Relaxed structures from a DFT study of an adatom of Mo on free-standing monolayer h-BN

They can include metastable forms and reference structures, such as a clean host or a free molecule. Learned potentials proposed many of the starting structures, and made any amorphous part.

A slab (B81MoN81, charge -1, net moment 5 μB), relaxed in r2SCAN+rVV10:
163
Lattice="22.4948 0 0 -11.2474 19.4811 0 0 0 16" pbc="T T F"
B 0.003 0 6.313
B 2.499 0 6.304
B 4.994 0 6.313
N -0.001 1.443 6.314
N 2.499 1.445 6.28
N 4.998 1.443 6.314
B -1.246 2.162 6.345
B 1.251 2.162 6.315
B 3.746 2.162 6.315
B 6.243 2.162 6.345
N 1.249 3.608 6.334
N 3.748 3.608 6.334
B 2.499 4.325 6.347
B -8.749 15.157 6.342
N -8.749 16.595 6.31
N -6.249 16.595 6.33
N 11.246 16.595 6.33
B -9.997 17.32 6.312
B -7.501 17.32 6.312
B -5.003 17.318 6.345
B 10 17.318 6.344
N -10 18.759 6.277
N -7.498 18.759 6.276
N -5 18.759 6.331
N 9.997 18.759 6.331
B 7.493 -0.001 6.354
B 9.994 -0.001 6.378
B 12.495 -0.001 6.388
B 14.997 -0.001 6.388
B 17.498 -0.001 6.378
B 19.999 -0.001 6.354
N 7.497 1.443 6.354
N 9.997 1.443 6.377
N 12.496 1.443 6.387
N 14.996 1.443 6.387
N 17.496 1.443 6.377
N 19.995 1.443 6.354
B 8.743 2.163 6.371
B 11.245 2.163 6.384
B 13.746 2.164 6.388
B 16.247 2.163 6.384
B 18.749 2.163 6.371
N -1.25 3.608 6.355
N 6.247 3.608 6.355
N 8.747 3.607 6.374
N 11.246 3.607 6.384
N 13.746 3.607 6.388
N 16.246 3.607 6.384
N 18.745 3.607 6.374
B -2.497 4.327 6.371
B 0.002 4.326 6.356
B 4.995 4.326 6.356
B 7.494 4.327 6.371
B 9.994 4.328 6.382
B 12.495 4.328 6.388
B 14.997 4.328 6.388
B 17.498 4.328 6.382
N -2.5 5.772 6.378
N 0 5.772 6.369
N 2.499 5.772 6.364
N 4.998 5.772 6.369
N 7.497 5.772 6.378
N 9.996 5.772 6.384
N 12.496 5.772 6.388
N 14.996 5.772 6.388
N 17.496 5.772 6.384
B -3.748 6.493 6.384
B -1.248 6.492 6.379
B 1.25 6.491 6.374
B 3.747 6.491 6.374
B 6.246 6.492 6.379
B 8.745 6.493 6.384
B 11.245 6.494 6.388
B 13.746 6.494 6.389
B 16.247 6.494 6.388
N -3.749 7.937 6.387
N -1.25 7.937 6.385
N 1.249 7.937 6.383
N 3.748 7.937 6.383
N 6.247 7.937 6.385
N 8.747 7.937 6.387
N 11.246 7.937 6.387
N 13.746 7.937 6.387
N 16.246 7.937 6.387
B -4.999 8.659 6.388
B -2.499 8.658 6.388
B 0 8.657 6.388
B 2.499 8.657 6.387
B 4.997 8.657 6.388
B 7.496 8.658 6.388
B 9.996 8.659 6.388
B 12.496 8.66 6.387
B 14.996 8.66 6.387
N -4.999 10.102 6.386
N -2.5 10.102 6.389
N -0.001 10.102 6.391
N 2.499 10.102 6.391
N 4.998 10.102 6.391
N 7.497 10.102 6.389
N 9.997 10.102 6.386
N 12.496 10.102 6.383
N 14.996 10.102 6.384
B -6.249 10.825 6.383
B -3.75 10.824 6.388
B -1.25 10.823 6.392
B 1.249 10.823 6.393
B 3.748 10.823 6.393
B 6.247 10.823 6.391
B 8.747 10.824 6.388
B 11.247 10.825 6.383
B 13.746 10.826 6.381
N -6.249 12.267 6.376
N -3.75 12.266 6.384
N -1.25 12.266 6.391
N 1.249 12.266 6.394
N 3.748 12.266 6.394
N 6.247 12.266 6.39
N 8.747 12.266 6.384
N 11.246 12.267 6.376
N 13.746 12.267 6.372
B -7.499 12.992 6.369
B -5 12.99 6.377
B -2.501 12.989 6.387
B -0.001 12.988 6.393
B 2.499 12.987 6.395
B 4.998 12.988 6.393
B 7.498 12.989 6.386
B 9.998 12.99 6.377
B 12.497 12.992 6.369
N -7.499 14.431 6.352
N -4.999 14.431 6.367
N -2.5 14.431 6.382
N -0.001 14.43 6.391
N 2.499 14.43 6.394
N 4.998 14.43 6.39
N 7.497 14.431 6.381
N 9.997 14.431 6.367
N 12.496 14.431 6.352
B -6.251 15.156 6.353
B -3.752 15.154 6.372
B -1.252 15.153 6.386
B 1.249 15.152 6.393
B 3.749 15.152 6.393
B 6.249 15.153 6.386
B 8.749 15.154 6.372
B 11.248 15.156 6.353
N -3.75 16.595 6.362
N -1.25 16.595 6.382
N 1.249 16.595 6.39
N 3.748 16.595 6.39
N 6.248 16.595 6.381
N 8.747 16.595 6.362
B -2.503 17.317 6.372
B -0.002 17.316 6.387
B 2.499 17.316 6.391
B 4.999 17.316 6.387
B 7.5 17.317 6.372
N -2.5 18.759 6.368
N -0.001 18.759 6.384
N 2.499 18.759 6.389
N 4.998 18.759 6.384
N 7.498 18.759 6.367
Mo -8.743 19.412 9.724

A slab (B81MoN81, charge -1, net moment 5 μB), relaxed in rev-vdW-DF2:
163
Lattice="22.5838 0 0 -11.2919 19.5581 0 0 0 16" pbc="T T F"
B 0.003 -0.001 6.326
B 2.508 0 6.332
B 5.014 -0.001 6.332
N -0.001 1.448 6.33
N 5.018 1.448 6.336
N 2.508 1.451 6.294
B 1.256 2.17 6.332
B 3.76 2.17 6.334
N -8.784 16.66 6.327
N 11.29 16.66 6.346
B -10.037 17.388 6.325
B -7.53 17.388 6.328
N -10.04 18.832 6.289
N -7.527 18.832 6.294
N 10.036 18.833 6.348
B 7.523 -0.001 6.391
B 10.034 -0.001 6.44
B 17.567 -0.001 6.434
B 20.078 -0.001 6.384
N 7.526 1.448 6.394
N 10.036 1.448 6.441
N 17.565 1.448 6.436
N 20.074 1.448 6.388
B -1.251 2.17 6.373
B 6.267 2.17 6.379
B 8.778 2.171 6.425
B 18.823 2.171 6.42
N -1.255 3.621 6.393
N 1.254 3.622 6.36
N 3.763 3.622 6.361
N 6.272 3.621 6.396
N 8.781 3.621 6.435
N 18.82 3.621 6.433
B -2.507 4.343 6.425
B 0.002 4.343 6.394
B 2.508 4.342 6.381
B 5.015 4.343 6.396
B 7.523 4.343 6.427
N -2.51 5.794 6.444
N -0.001 5.795 6.424
N 2.508 5.795 6.414
N 5.017 5.795 6.424
N 7.526 5.794 6.443
B -1.254 6.517 6.446
B 1.255 6.517 6.434
B 3.762 6.517 6.433
B 6.27 6.517 6.444
B 11.291 10.868 6.449
B 13.8 10.868 6.446
N -6.274 12.315 6.434
N 8.781 12.314 6.449
N 11.291 12.315 6.429
N 13.8 12.315 6.422
B -7.529 13.043 6.414
B -5.02 13.041 6.435
B 10.037 13.041 6.428
B 12.546 13.043 6.412
N -7.529 14.488 6.384
N -5.019 14.487 6.413
N 7.527 14.487 6.441
N 10.036 14.487 6.405
N 12.545 14.488 6.381
B -8.784 15.217 6.366
B -6.275 15.215 6.385
B -3.766 15.213 6.423
B 8.783 15.213 6.415
B 11.292 15.216 6.379
N -6.274 16.66 6.352
N -3.765 16.66 6.405
N 6.272 16.66 6.443
N 8.781 16.66 6.396
B -5.023 17.386 6.374
B -2.513 17.385 6.425
B 7.529 17.385 6.417
B 10.039 17.386 6.366
N -5.019 18.833 6.356
N -2.51 18.833 6.417
N 7.527 18.833 6.409
B 12.545 -0.001 6.466
B 15.056 -0.001 6.463
N 12.545 1.448 6.466
N 15.055 1.448 6.464
B 11.289 2.171 6.458
B 13.8 2.172 6.47
B 16.312 2.171 6.456
N 11.29 3.621 6.463
N 13.8 3.621 6.473
N 16.31 3.621 6.462
B 10.034 4.344 6.456
B 12.545 4.345 6.473
B 15.056 4.345 6.472
B 17.567 4.344 6.455
N 10.036 5.794 6.463
N 12.545 5.794 6.476
N 15.055 5.794 6.476
N 17.565 5.794 6.464
B -3.763 6.518 6.461
B 8.78 6.518 6.459
B 11.29 6.519 6.472
B 13.8 6.519 6.477
B 16.311 6.519 6.473
N -3.764 7.968 6.47
N -1.255 7.968 6.464
N 1.254 7.968 6.46
N 3.763 7.968 6.458
N 6.272 7.968 6.461
N 8.781 7.968 6.466
N 11.291 7.968 6.47
N 13.8 7.968 6.473
N 16.31 7.968 6.473
B -5.019 8.693 6.471
B -2.509 8.692 6.472
B 0 8.691 6.471
B 2.508 8.691 6.469
B 5.017 8.691 6.468
B 7.526 8.692 6.467
B 10.035 8.693 6.467
B 12.545 8.693 6.468
B 15.055 8.693 6.469
N -5.019 10.141 6.465
N -2.51 10.141 6.476
N -0.001 10.141 6.483
N 2.508 10.141 6.484
N 5.017 10.141 6.479
N 7.527 10.141 6.47
N 10.036 10.141 6.46
N 12.545 10.141 6.455
N 15.055 10.141 6.457
B -6.274 10.868 6.453
B -3.765 10.866 6.467
B -1.255 10.865 6.481
B 1.254 10.865 6.488
B 3.763 10.865 6.486
B 6.272 10.865 6.475
B 8.781 10.866 6.461
N -3.765 12.314 6.456
N -1.255 12.314 6.479
N 1.254 12.314 6.492
N 3.763 12.314 6.489
N 6.272 12.314 6.472
B -2.511 13.04 6.463
B -0.001 13.039 6.485
B 2.508 13.038 6.491
B 5.018 13.039 6.48
B 7.527 13.04 6.455
N -2.51 14.487 6.45
N -0.001 14.487 6.479
N 2.508 14.487 6.487
N 5.017 14.487 6.473
B -1.257 15.212 6.461
B 1.253 15.212 6.482
B 3.763 15.212 6.479
B 6.273 15.212 6.453
N -1.256 16.66 6.45
N 1.254 16.66 6.475
N 3.763 16.66 6.472
B -0.002 17.384 6.462
B 2.508 17.384 6.474
B 5.019 17.384 6.457
N -0.001 18.833 6.457
N 2.508 18.833 6.469
N 5.018 18.833 6.452
Mo 2.465 -0.001 9.711

A slab (B144MoN144, charge -1, net moment 5 μB), relaxed in r2SCAN+rVV10:
289
Lattice="29.9931 0 0 -14.9966 25.9748 0 0 0 16" pbc="T T F"
B 0.004 -0.001 6.342
B 2.499 0 6.338
B 4.994 -0.001 6.35
N 0 1.443 6.342
N 2.499 1.445 6.304
N 4.998 1.443 6.35
B 1.252 2.16 6.347
B 3.746 2.161 6.349
N -12.497 23.089 6.343
B -13.746 23.815 6.342
B -11.25 23.815 6.348
N -13.749 25.252 6.296
N -11.246 25.252 6.306
B 7.492 -0.001 6.4
B 9.993 -0.001 6.43
B 12.494 -0.001 6.443
B 14.995 -0.001 6.448
B 17.496 -0.001 6.449
B 19.996 -0.001 6.447
B 22.497 -0.001 6.441
B 24.998 -0.001 6.426
B 27.499 -0.001 6.394
N 7.497 1.442 6.402
N 9.997 1.442 6.43
N 12.496 1.442 6.443
N 14.996 1.442 6.447
N 17.496 1.442 6.448
N 19.995 1.442 6.446
N 22.495 1.442 6.441
N 24.995 1.442 6.426
N 27.494 1.442 6.395
B -1.244 2.161 6.383
B 6.242 2.161 6.389
B 8.742 2.162 6.422
B 11.243 2.163 6.439
B 13.744 2.163 6.446
B 16.245 2.163 6.448
B 18.746 2.163 6.448
B 21.247 2.163 6.445
B 23.748 2.163 6.436
B 26.249 2.162 6.417
N -1.249 3.607 6.397
N 1.25 3.608 6.37
N 3.749 3.608 6.371
N 6.247 3.607 6.402
N 8.747 3.607 6.426
N 11.246 3.607 6.44
N 13.746 3.607 6.446
N 16.246 3.607 6.447
N 18.746 3.607 6.447
N 21.245 3.607 6.445
N 23.745 3.607 6.438
N 26.245 3.607 6.423
B -2.495 4.325 6.419
B 0.003 4.325 6.398
B 2.499 4.324 6.388
B 4.995 4.325 6.401
B 7.493 4.326 6.422
B 9.993 4.327 6.437
B 12.494 4.327 6.445
B 14.995 4.328 6.447
B 17.496 4.328 6.448
B 19.997 4.328 6.447
B 22.497 4.327 6.443
B 24.998 4.327 6.434
N -2.499 5.772 6.429
N 0 5.772 6.416
N 2.499 5.772 6.41
N 4.998 5.772 6.418
N 7.497 5.772 6.43
N 9.996 5.772 6.44
N 12.496 5.772 6.445
N 14.996 5.772 6.447
N 17.496 5.772 6.447
N 19.996 5.772 6.447
N 22.495 5.772 6.444
N 24.995 5.772 6.438
B -3.746 6.491 6.438
B -1.247 6.49 6.429
B 1.251 6.49 6.422
B 3.747 6.49 6.423
B 6.245 6.491 6.431
B 8.744 6.491 6.439
B 11.244 6.492 6.445
B 13.745 6.493 6.447
B 16.245 6.493 6.448
B 18.746 6.493 6.447
B 21.247 6.492 6.446
B 23.747 6.492 6.444
N -3.749 7.937 6.442
N -1.249 7.937 6.438
N 1.25 7.937 6.434
N 3.748 7.937 6.434
N 6.248 7.937 6.439
N 8.747 7.937 6.443
N 11.246 7.936 6.446
N 13.746 7.936 6.447
N 16.246 7.936 6.447
N 18.746 7.936 6.447
N 21.245 7.936 6.447
N 23.745 7.936 6.445
B -4.997 8.657 6.446
B -2.498 8.656 6.443
B 0.001 8.656 6.44
B 2.499 8.656 6.439
B 4.997 8.656 6.441
B 7.496 8.656 6.444
B 9.995 8.657 6.446
B 12.495 8.658 6.447
B 14.995 8.658 6.448
B 17.496 8.658 6.448
B 19.996 8.658 6.448
B 22.496 8.657 6.447
N -4.998 10.101 6.447
N -2.499 10.101 6.446
N 0 10.102 6.445
N 2.499 10.102 6.444
N 4.998 10.102 6.445
N 7.497 10.101 6.447
N 9.997 10.101 6.447
N 12.496 10.101 6.448
N 14.996 10.101 6.447
N 17.496 10.101 6.447
N 19.995 10.101 6.447
N 22.495 10.101 6.448
B -6.248 10.823 6.448
B -3.748 10.822 6.448
B -1.249 10.822 6.448
B 1.25 10.822 6.447
B 3.748 10.822 6.447
B 6.247 10.822 6.448
B 8.746 10.822 6.448
B 11.246 10.823 6.448
B 13.746 10.823 6.448
B 16.246 10.824 6.447
B 18.746 10.824 6.447
B 21.246 10.823 6.448
N -6.248 12.266 6.448
N -3.749 12.266 6.449
N -1.25 12.266 6.449
N 1.25 12.266 6.449
N 3.749 12.266 6.449
N 6.248 12.266 6.449
N 8.747 12.266 6.449
N 11.247 12.266 6.448
N 13.746 12.266 6.447
N 16.246 12.266 6.446
N 18.746 12.266 6.447
N 21.245 12.266 6.447
B -7.498 12.988 6.448
B -4.998 12.988 6.449
B -2.499 12.987 6.45
B 0 12.987 6.45
B 2.499 12.987 6.449
B 4.998 12.987 6.449
B 7.497 12.987 6.449
B 9.997 12.988 6.449
B 12.496 12.988 6.448
B 14.996 12.989 6.447
B 17.496 12.989 6.446
B 19.995 12.989 6.447
N -7.498 14.431 6.447
N -4.999 14.431 6.449
N -2.499 14.431 6.449
N 0 14.431 6.45
N 2.499 14.431 6.45
N 4.998 14.431 6.449
N 7.497 14.431 6.449
N 9.997 14.431 6.448
N 12.496 14.431 6.446
N 14.996 14.431 6.444
N 17.496 14.431 6.444
N 19.995 14.431 6.445
B -8.748 15.154 6.445
B -6.249 15.153 6.448
B -3.749 15.152 6.449
B -1.25 15.152 6.45
B 3.749 15.152 6.45
B 6.248 15.152 6.45
B 8.747 15.153 6.449
B 11.247 15.153 6.447
B 13.746 15.154 6.444
B 16.246 15.155 6.443
B 18.745 15.155 6.443
N -8.748 16.596 6.442
N -6.248 16.595 6.446
N -3.749 16.595 6.448
N -1.25 16.595 6.449
N 1.25 16.595 6.45
N 3.749 16.595 6.449
N 6.248 16.595 6.449
N 8.747 16.595 6.447
N 11.247 16.595 6.444
N 13.746 16.596 6.44
N 16.246 16.596 6.437
N 18.746 16.596 6.438
B -9.998 17.321 6.437
B -7.499 17.319 6.443
B -4.999 17.318 6.447
B -2.5 17.317 6.449
B 0 17.316 6.45
B 2.499 17.316 6.45
B 4.999 17.317 6.45
B 7.498 17.317 6.448
B 9.998 17.318 6.445
B 12.497 17.319 6.441
B 14.997 17.321 6.436
B 17.496 17.321 6.434
N -9.998 18.76 6.428
N -7.498 18.76 6.437
N -4.999 18.759 6.444
N -2.499 18.759 6.448
N 0 18.759 6.449
N 2.499 18.759 6.449
N 4.998 18.759 6.449
N 7.497 18.759 6.447
N 9.997 18.76 6.442
N 12.496 18.76 6.434
N 14.996 18.76 6.426
N 17.496 18.761 6.422
B -11.248 19.487 6.418
B -8.749 19.485 6.429
B -6.25 19.483 6.439
B -3.75 19.482 6.446
B -1.25 19.481 6.449
B 1.249 19.481 6.45
B 3.749 19.481 6.449
B 6.249 19.481 6.448
B 8.748 19.482 6.444
B 11.248 19.483 6.437
B 13.748 19.485 6.426
B 16.246 19.487 6.417
N -11.248 20.925 6.397
N -8.748 20.924 6.416
N -6.248 20.924 6.433
N -3.749 20.924 6.443
N -1.25 20.924 6.448
N 1.25 20.924 6.449
N 3.749 20.924 6.449
N 6.248 20.924 6.447
N 8.747 20.924 6.441
N 11.247 20.924 6.43
N 13.746 20.924 6.412
N 16.246 20.925 6.395
B -7.501 21.648 6.421
B -5.001 21.647 6.438
B -2.501 21.646 6.446
B -0.001 21.645 6.449
B 2.499 21.645 6.449
B 4.999 21.645 6.448
B 7.499 21.646 6.444
B 9.999 21.647 6.435
B 12.499 21.649 6.417
B -12.498 21.653 6.384
B -10 21.651 6.398
B 14.998 21.651 6.394
N -9.998 23.089 6.37
N -7.498 23.088 6.41
N -4.999 23.088 6.434
N -2.499 23.088 6.444
N 0 23.088 6.448
N 2.499 23.088 6.449
N 4.998 23.088 6.447
N 7.498 23.088 6.442
N 9.997 23.088 6.43
N 12.497 23.088 6.404
N 14.996 23.089 6.364
B -8.753 23.812 6.388
B -6.253 23.811 6.422
B -3.752 23.81 6.44
B -1.251 23.81 6.447
B 1.249 23.81 6.449
B 3.749 23.81 6.449
B 6.25 23.81 6.446
B 8.75 23.81 6.437
B 11.251 23.811 6.417
B 13.751 23.813 6.381
N -8.748 25.253 6.372
N -6.249 25.252 6.417
N -3.75 25.252 6.438
N -1.25 25.252 6.446
N 1.249 25.252 6.448
N 3.749 25.252 6.448
N 6.248 25.252 6.444
N 8.748 25.252 6.435
N 11.247 25.253 6.412
N 13.746 25.253 6.364
B 1.249 15.152 6.45
Mo -12.609 25.949 9.704
